Relaxed structures: Cmcm Y3Ge4(001) on R-3m NaInSe2(01-12)

4 cells of Y3Ge4(001) on 3 of NaInSe2(01-12), with [100] along [2-1-10]; the film is strained by +2.5% and −2.1% in the plane and +0.2% along its normal. The learned potential PET-MAD placed the film on the substrate, for up to three pairs of terminations. DFT then relaxed up to 6 Å on each side of the interface, with the rest of the substrate held and the rest of the film rigid, and the same atoms of each slab alone.

The interface (32 Ge, 21 In, 21 Na, 42 Se and 24 Y atoms), relaxed in r2SCAN+rVV10:
140
Lattice="3.9795 0 0 0 21.81 0 0 0 51.2" pbc="T T F"
Se 0.026 5.424 6.815
Se 0.026 12.694 6.815
Se 0.026 19.964 6.815
Na 0.008 0.602 8.423
In 2.011 4.713 8.378
Na 0.008 7.872 8.423
In 2.011 11.983 8.378
Na 0.008 15.142 8.423
In 2.011 19.253 8.378
Se 3.974 3.268 9.858
Se 3.974 10.537 9.858
Se 3.974 17.808 9.858
Se 1.995 6.663 10.222
Se 1.995 13.933 10.222
Se 1.995 21.203 10.222
Na 1.991 1.908 11.661
In 0.002 5.431 11.688
Na 1.991 9.178 11.661
In 0.002 12.701 11.688
Na 1.991 16.448 11.661
In 0.002 19.971 11.688
Se 1.99 4.356 13.257
Se 1.99 11.626 13.257
Se 1.99 18.895 13.257
Se 0 0.382 13.37
Se 0 7.652 13.37
Se 0 14.922 13.37
Na 0 2.913 14.948
In 1.99 6.548 14.948
Na 0 10.183 14.948
In 1.99 13.818 14.948
Na 0 17.453 14.948
In 1.99 21.088 14.948
Se 0 5.445 16.527
Se 0 12.715 16.527
Se 0 19.985 16.527
Se 1.99 1.471 16.64
Se 1.99 8.741 16.64
Se 1.99 16.011 16.64
In 0 0.368 18.218
Na 1.99 4.003 18.218
In 0 7.638 18.218
Na 1.99 11.273 18.218
In 0 14.908 18.218
Na 1.99 18.543 18.218
Se 1.99 6.534 19.797
Se 1.99 13.804 19.797
Se 1.99 21.074 19.797
Se 0 2.56 19.909
Se 0 9.831 19.909
Se 0 17.101 19.909
In 1.99 1.457 21.488
Na 0 5.092 21.488
In 1.99 8.727 21.488
Na 0 12.362 21.488
In 1.99 15.997 21.488
Na 0 19.632 21.488
Se 0 0.353 23.066
Se 0 7.623 23.066
Se 0 14.893 23.066
Se 1.99 3.65 23.179
Se 1.99 10.92 23.179
Se 1.99 18.19 23.179
Na 1.982 13.447 24.61
In 0 17.041 24.693
Na 1.991 20.753 24.663
In 3.979 2.612 24.792
In 3.977 9.877 24.8
Na 1.983 6.26 25.034
Se 3.966 12.23 26.226
Se 1.989 15.887 26.183
Se 1.989 1.387 26.259
Se 0.003 19.349 26.433
Se 1.984 8.998 26.53
Se 3.967 4.689 26.721
In 1.993 17.996 27.743
Na 0.003 0.05 27.823
In 1.975 11.696 28.067
In 1.976 3.43 28.249
Na 3.978 8.165 28.383
Na 3.961 14.341 28.352
Se 0.003 17.034 29.198
Se 3.939 10.441 30.209
Se 3.923 21.805 30.556
Y 1.935 1.789 31.189
Y 1.947 12.074 31.301
Ge 1.929 8.592 31.86
Ge 3.929 14.305 31.855
Y 3.924 17.399 31.893
Ge 1.935 19.462 31.943
Y 3.919 6.506 31.963
Ge 3.924 3.694 32.105
Y 3.924 20.678 33.634
Y 3.921 9.673 33.738
Ge 3.927 12.675 33.771
Ge 3.923 1.908 33.851
Ge 1.931 7.179 34.002
Y 1.936 15.086 33.973
Ge 1.933 18.049 34.003
Y 1.933 4.3 34.141
Ge 1.932 8.938 35.888
Ge 3.924 14.269 35.916
Ge 1.933 19.837 35.872
Ge 3.922 3.367 35.992
Y 1.933 1.095 36.108
Y 3.922 6.631 36.149
Y 1.934 12.006 36.086
Y 3.923 17.503 36.117
Ge 1.933 4.734 37.493
Ge 3.923 10.186 37.493
Ge 1.933 15.639 37.493
Ge 3.923 21.091 37.493
Y 3.922 2.921 38.872
Y 1.932 8.373 38.872
Y 3.922 13.826 38.872
Y 1.932 19.278 38.872
Ge 1.933 0.626 39.038
Ge 3.923 6.079 39.038
Ge 1.933 11.531 39.038
Ge 3.923 16.984 39.038
Y 1.933 5.258 40.992
Y 3.923 10.711 40.992
Y 1.933 16.163 40.992
Y 3.923 21.616 40.992
Ge 1.931 2.347 41.089
Ge 3.92 7.799 41.089
Ge 1.931 13.252 41.089
Ge 3.92 18.704 41.089
Ge 1.932 0.63 43.015
Ge 3.921 6.082 43.015
Ge 1.932 11.535 43.015
Ge 3.921 16.987 43.015
Y 3.919 2.988 43.244
Y 1.929 8.44 43.244
Y 3.919 13.893 43.244
Y 1.929 19.345 43.244
Ge 1.931 5.353 44.351
Ge 3.921 10.805 44.351
Ge 1.931 16.258 44.351
Ge 3.921 21.71 44.351

The strained slab of Cmcm Y3Ge4(001) alone (32 Ge and 24 Y atoms), relaxed in r2SCAN+rVV10:
56
Lattice="3.9795 0 0 0 21.81 0 0 0 25.6" pbc="T T F"
Y 1.901 1.542 6.571
Ge 3.889 3.721 6.562
Y 3.891 6.995 6.57
Ge 1.9 9.174 6.562
Y 1.901 12.447 6.57
Ge 3.889 14.626 6.562
Y 3.891 17.9 6.57
Ge 1.899 20.079 6.562
Ge 3.891 2.126 8.591
Y 1.9 4.599 8.622
Ge 1.901 7.579 8.591
Y 3.89 10.052 8.622
Ge 3.891 13.031 8.591
Y 1.9 15.504 8.622
Ge 1.902 18.484 8.591
Y 3.89 20.957 8.622
Ge 3.89 3.842 10.659
Ge 1.901 9.294 10.659
Ge 3.89 14.747 10.659
Ge 1.9 20.199 10.659
Y 1.901 1.553 10.81
Y 3.891 7.005 10.81
Y 1.901 12.457 10.81
Y 3.891 17.91 10.81
Ge 1.901 5.137 12.184
Ge 3.891 10.59 12.184
Ge 1.901 16.042 12.184
Ge 3.891 21.495 12.184
Y 3.89 3.325 13.563
Y 1.9 8.777 13.563
Y 3.89 14.229 13.563
Y 1.9 19.682 13.563
Ge 1.901 1.03 13.73
Ge 3.891 6.482 13.73
Ge 1.901 11.935 13.73
Ge 3.891 17.387 13.73
Y 3.891 0.209 15.684
Y 1.901 5.662 15.684
Y 3.891 11.114 15.684
Y 1.901 16.567 15.684
Ge 1.898 2.75 15.78
Ge 3.888 8.203 15.78
Ge 1.898 13.655 15.78
Ge 3.888 19.108 15.78
Ge 1.9 1.033 17.707
Ge 3.889 6.486 17.707
Ge 1.9 11.938 17.707
Ge 3.889 17.391 17.707
Y 3.887 3.391 17.935
Y 1.897 8.844 17.935
Y 3.887 14.296 17.935
Y 1.897 19.749 17.935
Ge 3.888 0.304 19.043
Ge 1.899 5.756 19.043
Ge 3.888 11.209 19.043
Ge 1.899 16.661 19.043

The interface (32 Ge, 21 In, 21 Na, 42 Se and 24 Y atoms), relaxed in r2SCAN+rVV10:
140
Lattice="3.9795 0 0 0 21.81 0 0 0 50.4" pbc="T T F"
Se 0.026 5.424 6.903
Se 0.026 12.694 6.903
Se 0.026 19.964 6.903
Na 0.008 0.602 8.511
In 2.011 4.713 8.466
Na 0.008 7.872 8.511
In 2.011 11.983 8.466
Na 0.008 15.142 8.511
In 2.011 19.253 8.466
Se 3.974 3.268 9.947
Se 3.974 10.537 9.947
Se 3.974 17.808 9.947
Se 1.995 6.663 10.31
Se 1.995 13.933 10.31
Se 1.995 21.203 10.31
Na 1.991 1.908 11.749
Na 1.991 9.178 11.749
Na 1.991 16.448 11.749
In 0.002 5.431 11.776
In 0.002 12.701 11.776
In 0.002 19.971 11.776
Se 1.99 4.356 13.345
Se 1.99 11.626 13.345
Se 1.99 18.895 13.345
Se 0 0.382 13.458
Se 0 7.652 13.458
Se 0 14.922 13.458
Na 0 2.913 15.036
In 1.99 6.548 15.036
Na 0 10.183 15.036
In 1.99 13.818 15.036
Na 0 17.453 15.036
In 1.99 21.088 15.036
Se 0 5.445 16.615
Se 0 12.715 16.615
Se 0 19.985 16.615
Se 1.99 1.471 16.728
Se 1.99 8.741 16.728
Se 1.99 16.011 16.728
In 0 0.368 18.306
Na 1.99 4.003 18.306
In 0 7.638 18.306
Na 1.99 11.273 18.306
In 0 14.908 18.306
Na 1.99 18.543 18.306
Se 1.99 6.534 19.885
Se 1.99 13.804 19.885
Se 1.99 21.074 19.885
Se 0 2.56 19.997
Se 0 9.831 19.997
Se 0 17.101 19.997
In 1.99 1.457 21.576
Na 0 5.092 21.576
In 1.99 8.727 21.576
Na 0 12.362 21.576
In 1.99 15.997 21.576
Na 0 19.632 21.576
Se 0 0.353 23.154
Se 0 7.623 23.154
Se 0 14.893 23.154
Se 1.99 3.65 23.267
Se 1.99 10.92 23.267
Se 1.99 18.19 23.267
Na 1.99 6.299 24.726
In 0 2.508 24.778
In 0.002 9.833 24.878
Na 1.985 13.486 24.858
In 3.966 17.139 24.902
Na 2.006 20.665 24.942
Se 0 4.884 26.286
Se 1.989 1.476 26.419
Se 1.966 16.087 26.417
Se 1.993 8.809 26.474
Se 0.013 11.962 26.718
Se 0.025 19.391 26.713
In 1.989 3.762 27.814
Na 0.004 7.245 27.776
Na 3.876 14.461 27.769
In 2 11.019 28.437
In 2.025 18.393 28.425
Na 3.975 0.217 28.456
Se 3.979 3.15 29.489
Se 0.08 16.45 29.536
Se 0.002 9.153 29.84
Ge 0.001 6.614 30.657
Ge 1.995 12.751 30.778
Ge 1.986 1.408 30.996
Ge 3.948 18.275 31.103
Y 1.992 9.511 31.867
Y 0.006 14.983 31.952
Y 1.978 20.28 32.053
Y 0 3.805 32.211
Ge 1.99 6.315 32.232
Ge 0.004 11.915 32.172
Ge 3.975 0.725 32.401
Ge 1.984 17.279 32.431
Ge 0.001 10.044 34.165
Ge 1.996 15.496 34.243
Ge 1.991 4.572 34.294
Y 0 7.103 34.279
Y 1.992 12.552 34.294
Ge 3.975 20.893 34.273
Y 1.988 1.644 34.351
Y 0 17.998 34.395
Ge 3.979 0.815 36.304
Ge 1.989 6.267 36.304
Ge 3.979 11.72 36.304
Ge 1.989 17.172 36.304
Y 0.002 3.977 36.47
Y 1.992 9.429 36.47
Y 0.002 14.882 36.47
Y 1.992 20.334 36.47
Ge 1.991 2.16 37.851
Ge 0.002 7.613 37.851
Ge 1.991 13.065 37.851
Ge 0.002 18.517 37.851
Y 0.002 0.336 39.233
Y 1.992 5.789 39.233
Y 0.002 11.241 39.233
Y 1.992 16.694 39.233
Ge 0.001 3.487 39.365
Ge 1.991 8.94 39.365
Ge 0.001 14.392 39.365
Ge 1.991 19.845 39.365
Y 1.992 2.728 41.41
Ge 0.002 5.193 41.429
Y 0.003 8.18 41.41
Ge 1.991 10.646 41.429
Y 1.992 13.633 41.41
Ge 0.002 16.098 41.429
Y 0.003 19.085 41.41
Ge 1.991 21.551 41.429
Y 0.001 0.304 43.467
Ge 0.002 3.58 43.463
Y 1.991 5.756 43.467
Ge 1.992 9.033 43.463
Y 0.001 11.209 43.467
Ge 0.002 14.485 43.463
Y 1.991 16.661 43.467
Ge 1.992 19.938 43.463

The strained slab of Cmcm Y3Ge4(001) alone (32 Ge and 24 Y atoms), relaxed in r2SCAN+rVV10:
56
Lattice="3.9795 0 0 0 21.81 0 0 0 25.6" pbc="T T F"
Ge 1.994 1.909 6.654
Ge 0.004 7.394 6.676
Ge 1.994 12.817 6.656
Ge 0.004 18.302 6.678
Ge 0.004 0.823 7.716
Y 0.005 3.994 7.729
Ge 1.994 6.258 7.664
Y 1.994 9.464 7.734
Ge 0.004 11.725 7.713
Y 0.005 14.898 7.729
Ge 1.994 17.162 7.66
Y 1.994 20.371 7.733
Ge 1.995 4.689 9.839
Ge 1.995 15.594 9.839
Y 1.994 1.734 9.918
Y 0.004 7.174 9.92
Ge 0.005 10.134 9.853
Y 1.994 12.639 9.917
Y 0.004 18.079 9.92
Ge 0.005 21.039 9.853
Ge 0.003 0.874 11.872
Ge 1.993 6.327 11.872
Ge 0.003 11.78 11.872
Ge 1.993 17.232 11.872
Y 0.006 4.037 12.038
Y 1.995 9.489 12.038
Y 0.006 14.942 12.038
Y 1.995 20.394 12.038
Ge 1.995 2.22 13.419
Ge 0.005 7.672 13.419
Ge 1.995 13.125 13.419
Ge 0.005 18.577 13.419
Y 0.006 0.396 14.801
Y 1.995 5.848 14.801
Y 0.006 11.301 14.801
Y 1.995 16.753 14.801
Ge 0.005 3.547 14.933
Ge 1.995 8.999 14.933
Ge 0.005 14.452 14.933
Ge 1.995 19.904 14.933
Y 1.996 2.787 16.978
Ge 0.005 5.253 16.997
Y 0.006 8.24 16.978
Ge 1.995 10.705 16.997
Y 1.996 13.692 16.978
Ge 0.005 16.158 16.997
Y 0.006 19.145 16.978
Ge 1.995 21.61 16.997
Y 0.005 0.363 19.035
Ge 0.006 3.64 19.031
Y 1.995 5.816 19.035
Ge 1.996 9.092 19.031
Y 0.005 11.268 19.035
Ge 0.006 14.545 19.031
Y 1.995 16.721 19.035
Ge 1.996 19.997 19.031

The interface (32 Ge, 21 In, 21 Na, 42 Se and 24 Y atoms), relaxed in r2SCAN+rVV10:
140
Lattice="3.9795 0 0 0 21.81 0 0 0 50.4" pbc="T T F"
Se 0.026 5.424 6.777
Se 0.026 12.694 6.777
Se 0.026 19.964 6.777
In 2.011 4.713 8.339
In 2.011 11.983 8.339
In 2.011 19.253 8.339
Na 0.008 0.602 8.384
Na 0.008 7.872 8.384
Na 0.008 15.142 8.384
Se 3.974 3.268 9.82
Se 3.974 10.537 9.82
Se 3.974 17.808 9.82
Se 1.995 6.663 10.184
Se 1.995 13.933 10.184
Se 1.995 21.203 10.184
Na 1.991 1.908 11.623
In 0.002 5.431 11.65
Na 1.991 9.178 11.623
In 0.002 12.701 11.65
Na 1.991 16.448 11.623
In 0.002 19.971 11.65
Se 1.99 4.356 13.219
Se 1.99 11.626 13.219
Se 1.99 18.895 13.219
Se 0 0.382 13.332
Se 0 7.652 13.332
Se 0 14.922 13.332
Na 0 2.913 14.91
In 1.99 6.548 14.91
Na 0 10.183 14.91
In 1.99 13.818 14.91
Na 0 17.453 14.91
In 1.99 21.088 14.91
Se 0 5.445 16.488
Se 0 12.715 16.488
Se 0 19.985 16.488
Se 1.99 1.471 16.601
Se 1.99 8.741 16.601
Se 1.99 16.011 16.601
In 0 0.368 18.18
Na 1.99 4.003 18.18
In 0 7.638 18.18
Na 1.99 11.273 18.18
In 0 14.908 18.18
Na 1.99 18.543 18.18
Se 1.99 6.534 19.758
Se 1.99 13.804 19.758
Se 1.99 21.074 19.758
Se 0 2.56 19.871
Se 0 9.831 19.871
Se 0 17.101 19.871
In 1.99 1.457 21.449
Na 0 5.092 21.449
In 1.99 8.727 21.449
Na 0 12.362 21.449
In 1.99 15.997 21.449
Na 0 19.632 21.449
Se 0 0.353 23.028
Se 0 7.623 23.028
Se 0 14.893 23.028
Se 1.99 3.65 23.141
Se 1.99 10.92 23.141
Se 1.99 18.19 23.141
In 3.979 9.776 24.606
Na 1.989 13.601 24.638
Na 1.989 6.062 24.745
Na 1.987 20.784 24.747
In 3.978 2.527 24.793
In 3.976 17.102 24.773
Se 1.988 8.677 26.189
Se 3.978 12.136 26.244
Se 1.988 1.484 26.284
Se 1.984 16.079 26.361
Se 3.978 4.848 26.548
Se 3.972 19.317 26.598
In 1.986 10.879 27.649
Na 3.978 0.067 27.767
Na 3.979 14.431 27.881
Na 3.978 7.376 28.064
In 1.981 18.36 28.253
In 1.989 4.506 28.477
Se 3.974 10.02 29.255
Se 3.978 2.396 29.45
Se 3.961 16.595 29.527
Ge 1.971 20.09 30.659
Ge 1.972 8.815 31.349
Ge 3.96 14.313 31.35
Y 3.96 0.465 31.525
Ge 3.958 3.617 31.503
Y 1.972 5.928 31.538
Y 1.97 16.912 31.509
Y 3.961 11.34 31.665
Ge 3.96 19.235 32.104
Ge 3.962 7.772 32.801
Ge 1.971 13.262 32.802
Ge 1.97 2.245 32.928
Y 1.971 20.369 34.174
Y 3.961 4.002 34.349
Y 1.971 9.479 34.314
Y 3.961 14.926 34.293
Ge 3.96 0.818 34.505
Ge 1.971 6.274 34.495
Ge 3.96 11.723 34.539
Ge 1.971 17.181 34.495
Y 1.971 1.697 36.465
Ge 1.971 4.645 36.463
Y 3.96 7.149 36.465
Ge 3.961 10.098 36.463
Y 1.971 12.602 36.465
Ge 1.971 15.55 36.463
Y 3.96 18.055 36.465
Ge 3.961 21.003 36.463
Ge 3.96 0.889 38.479
Ge 1.97 6.342 38.479
Ge 3.96 11.794 38.479
Ge 1.97 17.247 38.479
Y 3.963 4.051 38.645
Y 1.973 9.504 38.645
Y 3.963 14.956 38.645
Y 1.973 20.409 38.645
Ge 1.974 2.251 40.06
Ge 3.964 7.703 40.06
Ge 1.974 13.156 40.06
Ge 3.964 18.608 40.06
Y 3.963 0.436 41.418
Y 1.973 5.889 41.418
Y 3.963 11.342 41.418
Y 1.973 16.794 41.418
Ge 3.963 3.591 41.565
Ge 1.974 9.044 41.565
Ge 3.963 14.496 41.565
Ge 1.974 19.949 41.565
Y 1.973 2.82 43.554
Ge 3.956 5.094 43.64
Y 3.962 8.273 43.554
Ge 1.966 10.547 43.64
Y 1.973 13.725 43.554
Ge 3.956 15.999 43.64
Y 3.962 19.178 43.554
Ge 1.966 21.452 43.64

The strained slab of Cmcm Y3Ge4(001) alone (32 Ge and 24 Y atoms), relaxed in r2SCAN+rVV10:
56
Lattice="3.9795 0 0 0 21.81 0 0 0 25.6" pbc="T T F"
Ge 3.957 3.935 6.511
Ge 1.967 9.39 6.51
Ge 3.956 14.842 6.508
Ge 1.967 20.294 6.509
Y 3.957 0.629 7.093
Y 1.967 6.08 7.094
Y 3.957 11.534 7.094
Y 1.967 16.987 7.093
Ge 3.957 8.305 7.648
Ge 1.967 13.758 7.649
Ge 3.957 19.211 7.649
Ge 1.967 2.852 7.652
Y 3.957 4.033 9.685
Y 1.967 9.485 9.683
Y 3.957 14.938 9.683
Y 1.967 20.39 9.683
Ge 3.957 0.829 9.966
Ge 1.967 6.282 9.966
Ge 3.957 11.734 9.966
Ge 1.967 17.186 9.966
Y 1.967 1.693 11.883
Ge 1.967 4.641 11.881
Y 3.957 7.145 11.883
Ge 3.957 10.094 11.881
Y 1.967 12.598 11.883
Ge 1.967 15.546 11.881
Y 3.957 18.05 11.883
Ge 3.957 20.998 11.881
Ge 3.956 0.885 13.897
Ge 1.967 6.337 13.897
Ge 3.956 11.79 13.897
Ge 1.967 17.242 13.897
Y 3.959 4.047 14.062
Y 1.969 9.499 14.062
Y 3.959 14.952 14.062
Y 1.969 20.404 14.062
Ge 1.97 2.246 15.478
Ge 3.96 7.699 15.478
Ge 1.97 13.151 15.478
Ge 3.96 18.604 15.478
Y 3.959 0.432 16.836
Y 1.969 5.885 16.836
Y 3.959 11.337 16.836
Y 1.969 16.79 16.836
Ge 3.96 3.587 16.983
Ge 1.97 9.039 16.983
Ge 3.96 14.492 16.983
Ge 1.97 19.944 16.983
Y 1.969 2.816 18.972
Y 3.959 8.268 18.972
Y 1.969 13.721 18.972
Y 3.959 19.174 18.972
Ge 3.952 5.09 19.058
Ge 1.963 10.542 19.058
Ge 3.952 15.995 19.058
Ge 1.963 21.447 19.058
